Relaxed crystal structures

AgBiS2 (Fd-3m), relaxed in r2SCAN+D4:
{"group": "Fd-3m", "origin": 2, "cell": {"a": 11.211}, "sites": [["Ag", "16c", 0, 0, 0], ["Bi", "16d", 0.5, 0.5, 0.5], ["S", "32e", 0.2477, 0.2477, 0.2477]]}

LiBiS2 (Fd-3m), relaxed in r2SCAN+D4:
{"group": "Fd-3m", "origin": 2, "cell": {"a": 11.084}, "sites": [["Li", "16c", 0, 0, 0], ["Bi", "16d", 0.5, 0.5, 0.5], ["S", "32e", 0.2459, 0.2459, 0.2459]]}

Ag2BiSbS4 (Imma), relaxed in r2SCAN+D4:
{"group": "Imma", "cell": {"a": 7.832, "b": 7.9, "c": 11.12}, "sites": [["Bi", "4a", 0, 0, 0], ["Sb", "4d", 0.25, 0.25, 0.75], ["Ag", "4b", 0, 0, 0.5], ["Ag", "4c", 0.25, 0.25, 0.25], ["S", "8h", 0, -0.0013, 0.2532], ["S", "8i", 0.2563, 0.25, -0.0004]]}

BiAuS2 (Fd-3m), relaxed in r2SCAN+D4:
{"group": "Fd-3m", "origin": 2, "cell": {"a": 11.131}, "sites": [["Au", "16c", 0, 0, 0], ["Bi", "16d", 0.5, 0.5, 0.5], ["S", "32e", 0.2447, 0.2447, 0.2447]]}

BiAuS2 (R-3m), relaxed in r2SCAN+D4:
{"group": "R-3m", "cell": {"a": 4.182, "c": 22.307}, "sites": [["Bi", "3a", 0, 0, 0], ["Au", "3b", 0, 0, 0.5], ["S", "6c", 0, 0, 0.3984]]}

BiGaS2 (Fd-3m), relaxed in r2SCAN+D4:
{"group": "Fd-3m", "origin": 2, "cell": {"a": 11.434}, "sites": [["Ga", "16c", 0, 0, 0], ["Bi", "16d", 0.5, 0.5, 0.5], ["S", "32e", 0.2509, 0.2509, 0.2509]]}
